Relaxed point defects in Hf2C (P-3m1)

Each is one defect in a periodic cell, named by the atoms that it adds and removes. Nearby atoms may have rearranged, and its site needn't be the most stable one. Unless it was free, the lattice is the bulk crystal's, which may come from another functional.

O in place of one C atom (C17Hf36O), relaxed in r2SCAN:
54
Lattice="-9.8392 0 0 4.9196 -8.521 0 14.7588 -8.521 10.6036" pbc="T T T"
C -3.286 -5.692 0
C 0 -5.681 0.01
C 3.286 -5.692 0
C -1.633 -2.829 0
C 1.633 -2.829 0
C -6.573 0 0
C -3.266 0 0
O 0 0 0
Hf 0 -9.474 1.258
Hf 3.259 -9.48 1.277
Hf 6.581 -9.48 1.277
Hf -1.642 -6.628 1.269
Hf 1.642 -6.628 1.269
Hf 4.92 -6.603 1.277
Hf -3.285 -3.784 1.258
Hf 0 -3.785 1.269
Hf 3.285 -3.784 1.258
Hf 1.649 -10.409 4.034
Hf 4.92 -10.411 4.03
Hf 8.191 -10.409 4.034
Hf 0 -7.568 4.048
Hf 3.283 -7.576 4.03
Hf 6.556 -7.576 4.03
Hf -1.634 -4.737 4.048
Hf 1.634 -4.737 4.048
Hf 4.92 -4.744 4.034
C 3.281 -11.36 5.302
C 6.558 -11.36 5.302
C 9.839 -11.361 5.288
C 1.642 -8.521 5.302
C 4.92 -8.521 5.302
C 8.197 -8.521 5.302
C 0 -5.681 5.315
C 3.281 -5.682 5.302
C 6.558 -5.682 5.302
Hf 4.92 -12.298 6.569
Hf 8.205 -12.305 6.556
Hf 11.474 -12.305 6.556
Hf 3.283 -9.466 6.573
Hf 6.556 -9.466 6.573
Hf 9.839 -9.474 6.556
Hf 1.649 -6.632 6.569
Hf 4.92 -6.631 6.573
Hf 8.191 -6.632 6.569
Hf 6.554 -13.258 9.345
Hf 9.839 -13.257 9.335
Hf 13.125 -13.258 9.345
Hf 4.92 -10.439 9.326
Hf 8.198 -10.414 9.335
Hf 11.481 -10.414 9.335
Hf 3.259 -7.562 9.326
Hf 6.581 -7.562 9.326
Hf 9.839 -7.568 9.345
C 9.839 -11.361 10.594
